Relaxed crystal structures

YZn3N3 (P63/mmc), relaxed in HSE06:
{"group": "P6_3/mmc", "cell": {"a": 3.402, "c": 17.253}, "sites": [["Y", "2a", 0, 0, 0], ["Zn", "4f", "1/3", "2/3", 0.1327], ["Zn", "2d", "2/3", "1/3", 0.25], ["N", "4f", "2/3", "1/3", 0.0796], ["N", "2c", "1/3", "2/3", 0.25]]}

ZnSnN2 (Pna21), relaxed in HSE06:
{"group": "Pna2_1", "cell": {"a": 5.847, "b": 6.741, "c": 5.464}, "sites": [["Zn", "4a", 0.0828, 0.625, 0], ["Sn", "4a", 0.0872, 0.1251, 0.0005], ["N", "4a", 0.0811, 0.124, 0.3783], ["N", "4a", 0.0817, 0.626, 0.3775]]}

Zn3ScN3 (P63/mmc), relaxed in HSE06:
{"group": "P6_3/mmc", "cell": {"a": 3.306, "c": 16.936}, "sites": [["Sc", "2a", 0, 0, 0], ["Zn", "4f", "1/3", "2/3", 0.1291], ["Zn", "2d", "2/3", "1/3", 0.25], ["N", "4f", "2/3", "1/3", 0.0733], ["N", "2c", "1/3", "2/3", 0.25]]}

YZn3N3 (R3m), relaxed in HSE06:
{"group": "R3m", "cell": {"a": 3.395, "c": 25.961}, "sites": [["Y", "3a", 0, 0, 0], ["Zn", "3a", 0, 0, 0.4216], ["Zn", "3a", 0, 0, 0.8318], ["Zn", "3a", 0, 0, 0.5783], ["N", "3a", 0, 0, 0.7205], ["N", "3a", 0, 0, 0.5003], ["N", "3a", 0, 0, 0.2812]]}

Zn2NI (Pnma), relaxed in HSE06:
{"group": "Pnma", "cell": {"a": 6.378, "b": 6.266, "c": 8.031}, "sites": [["Zn", "4a", 0, 0, 0], ["Zn", "4c", 0.1583, 0.25, 0.7009], ["N", "4c", 0.0541, 0.75, 0.1267], ["I", "4c", 0.0795, 0.75, 0.6172]]}

Zn4ThN4 (P-3m1), relaxed in HSE06:
{"group": "P-3m1", "cell": {"a": 3.533, "c": 11.377}, "sites": [["Th", "1a", 0, 0, 0], ["Zn", "2d", "1/3", "2/3", 0.2241], ["Zn", "2d", "2/3", "1/3", 0.4159], ["N", "2d", "2/3", "1/3", 0.1138], ["N", "2d", "1/3", "2/3", 0.3878]]}

YZn3N3 (P63/m), relaxed in HSE06:
{"group": "P6_3/m", "cell": {"a": 8.44, "c": 3.176}, "sites": [["Y", "2c", "1/3", "2/3", 0.25], ["Zn", "6h", 0.3221, 0.312, 0.25], ["N", "6h", 0.4271, 0.1509, 0.25]]}

YZn3N3 (R-3m), relaxed in HSE06:
{"group": "R-3m", "cell": {"a": 3.394, "c": 51.966}, "sites": [["Y", "3a", 0, 0, 0], ["Y", "3b", 0, 0, 0.5], ["Zn", "6c", 0, 0, 0.7108], ["Zn", "6c", 0, 0, 0.4162], ["Zn", "6c", 0, 0, 0.7892], ["N", "6c", 0, 0, 0.3598], ["N", "6c", 0, 0, 0.7499], ["N", "6c", 0, 0, 0.1402]]}
